Relaxed structures: P212121 BaSiO3(001) on Cmc21 Al4CO4(010)

2 cells of BaSiO3(001) on 1 of Al4CO4(010), with [010] along [100]; the film is strained by +2.8% and −0.7% in the plane and −0.7% along its normal. The learned potential PET-MAD placed the film on the substrate, for up to three pairs of terminations. DFT then relaxed up to 6 Å on each side of the interface, with the rest of the substrate held and the rest of the film rigid, and the same atoms of each slab alone.

The interface (40 Al, 12 Ba, 10 C, 76 O and 12 Si atoms), relaxed in r2SCAN+rVV10:
150
Lattice="5.7319 0 0 0 9.0732 0 0 0 51.84" pbc="T T F"
O 2.862 0.694 6.514
C 5.728 2.744 7.028
Al 1.529 1.727 7.293
Al 4.195 1.728 7.293
Al 2.863 8.577 7.969
O 2.862 2.646 8.123
Al 0.001 4.031 8.335
O 1.36 0.247 8.395
O 4.367 0.248 8.395
O 2.864 7.087 8.945
O 1.375 4.737 9.236
O 4.356 4.735 9.237
Al 5.729 9.025 9.404
Al 2.865 3.7 9.512
Al 1.549 6.362 10.02
Al 4.18 6.361 10.02
C 5.729 7.387 10.42
O 5.731 1.394 10.455
O 2.864 5.92 11.227
C 2.865 2.945 11.307
Al 1.32 1.898 11.599
Al 4.411 1.9 11.6
Al 0 8.337 12.12
O 1.462 0.299 12.423
O 4.27 0.299 12.423
O 0 2.708 12.487
Al 2.866 4.527 12.465
O 1.462 4.835 13.544
O 4.27 4.835 13.544
O 0 7.245 13.48
Al 2.866 9.064 13.502
Al 0 3.8 13.847
Al 1.311 6.432 14.385
Al 4.421 6.432 14.385
O 2.866 1.405 14.632
C 2.866 7.48 14.64
C 0 2.943 15.577
O 0 5.942 15.585
Al 1.555 1.895 15.832
Al 4.177 1.895 15.832
Al 2.866 8.337 16.37
O 1.404 0.299 16.673
O 4.327 0.299 16.673
O 2.866 2.708 16.737
Al 0 4.527 16.715
O 2.866 7.245 17.73
O 1.404 4.835 17.794
O 4.327 4.835 17.794
Al 0 9.064 17.752
Al 2.866 3.8 18.097
Al 1.555 6.432 18.635
Al 4.177 6.432 18.635
O 0 1.405 18.882
C 0 7.48 18.89
C 2.866 2.943 19.827
O 2.866 5.942 19.835
Al 1.311 1.895 20.082
Al 4.421 1.895 20.082
Al 0 8.337 20.62
O 1.462 0.299 20.923
O 4.27 0.299 20.923
O 0 2.708 20.987
Al 2.866 4.527 20.965
O 1.462 4.835 22.044
O 4.27 4.835 22.044
O 0 7.245 21.98
Al 2.866 9.064 22.002
Al 5.728 3.779 22.361
Al 1.317 6.419 22.861
Al 4.426 6.415 22.869
C 2.873 7.463 23.097
O 2.83 1.429 23.196
C 5.699 2.905 24.083
O 0.02 5.927 24.069
Al 1.513 1.878 24.412
Al 4.099 1.935 24.448
Al 2.802 8.292 24.819
O 1.305 0.199 25.064
O 4.266 0.25 25.123
Al 0.006 4.486 25.21
O 2.764 2.563 25.523
Al 5.652 8.47 25.772
O 4.225 4.623 26.083
O 2.738 7.177 26.149
O 1.204 4.728 26.495
Al 4.096 6.256 26.82
Al 2.713 3.844 26.896
C 5.589 7.301 27.168
Al 1.594 6.509 27.358
O 3.029 5.41 27.996
O 2.32 2.777 28.404
O 1.854 7.41 29.015
Ba 5.616 0.158 29.261
Ba 5.517 4.869 29.428
Si 2.83 2.405 29.898
O 4.411 2.636 30.076
Si 2.817 6.948 30.207
O 4.412 7.164 30.197
O 2.498 0.817 30.303
O 2.545 5.377 30.557
O 1.954 3.078 31.154
O 2.292 7.662 31.619
Si 2.095 0.222 31.834
Si 2.038 4.577 31.887
O 0.525 0.414 32.108
O 0.518 4.965 32.242
Ba 4.935 2.612 32.796
Ba 4.93 7.198 32.826
O 3.119 0.648 32.994
O 3.117 4.673 33.064
O 0.471 2.733 35.113
O 0.471 7.27 35.113
Ba 2.193 0.569 35.442
Ba 2.193 5.105 35.442
O 3.598 2.792 35.998
O 3.598 7.329 35.998
Si 5.154 3.068 36.277
Si 5.154 7.605 36.277
O 5.274 0.149 36.64
O 5.274 4.686 36.64
O 5.615 2.415 37.738
O 5.615 6.952 37.738
Si 5.73 0.795 38.105
Si 5.73 5.332 38.105
O 1.543 0.466 38.39
O 1.543 5.002 38.39
Ba 2.957 2.813 38.949
Ba 2.957 7.349 38.949
O 4.672 0.507 39.272
O 4.672 5.044 39.272
O 1.825 2.704 41.275
O 1.825 7.24 41.275
Ba 0.097 0.321 41.614
Ba 0.097 4.857 41.614
O 4.415 2.636 42.254
O 4.415 7.173 42.254
Si 2.839 2.351 42.465
Si 2.839 6.888 42.465
O 2.664 0.732 42.776
O 2.664 5.269 42.776
O 2.374 3.002 43.921
O 2.374 7.539 43.921
Si 2.311 0.1 44.298
Si 2.311 4.637 44.298
O 0.76 0.396 44.598
O 0.76 4.932 44.598
Ba 5.03 2.596 45.033
Ba 5.03 7.133 45.033
O 3.497 0.41 45.312
O 3.497 4.947 45.312

The strained slab of P212121 BaSiO3(001) alone (12 Ba, 36 O and 12 Si atoms), relaxed in r2SCAN+rVV10:
60
Lattice="5.7319 0 0 0 9.0732 0 0 0 30.24" pbc="T T F"
O 1.653 2.679 6.99
O 1.652 7.213 6.99
Ba 0.1 0.339 7.293
Ba 0.099 4.876 7.294
O 4.383 2.666 7.725
O 4.383 7.205 7.724
Si 2.829 2.37 8.016
Si 2.829 6.907 8.016
O 2.76 0.735 8.39
O 2.764 5.272 8.391
O 2.468 3.001 9.534
O 2.468 7.537 9.534
Si 2.296 0.084 9.847
Si 2.297 4.621 9.847
O 0.721 0.371 10.057
O 0.721 4.908 10.055
Ba 5.035 2.593 10.697
Ba 5.035 7.13 10.697
O 3.319 0.434 11.031
O 3.319 4.971 11.032
O 0.47 2.727 13.038
O 0.47 7.264 13.038
Ba 2.192 0.563 13.367
Ba 2.192 5.099 13.367
O 3.596 2.786 13.924
O 3.596 7.323 13.924
Si 5.153 3.062 14.202
Si 5.153 7.599 14.202
O 5.272 0.143 14.565
O 5.272 4.68 14.565
O 5.614 2.409 15.663
O 5.614 6.946 15.663
Si 5.729 0.789 16.03
Si 5.729 5.326 16.03
O 1.542 0.46 16.315
O 1.542 4.996 16.315
Ba 2.956 2.807 16.874
Ba 2.956 7.343 16.874
O 4.671 0.501 17.197
O 4.671 5.038 17.197
O 1.824 2.698 19.201
O 1.824 7.234 19.201
Ba 0.095 0.315 19.54
Ba 0.095 4.851 19.54
O 4.413 2.63 20.179
O 4.413 7.167 20.179
Si 2.838 2.345 20.39
Si 2.838 6.882 20.39
O 2.663 0.726 20.701
O 2.663 5.263 20.701
O 2.373 2.996 21.846
O 2.373 7.533 21.846
Si 2.31 0.094 22.223
Si 2.31 4.631 22.223
O 0.758 0.39 22.523
O 0.758 4.926 22.523
Ba 5.029 2.59 22.959
Ba 5.029 7.127 22.959
O 3.495 0.404 23.237
O 3.495 4.941 23.237
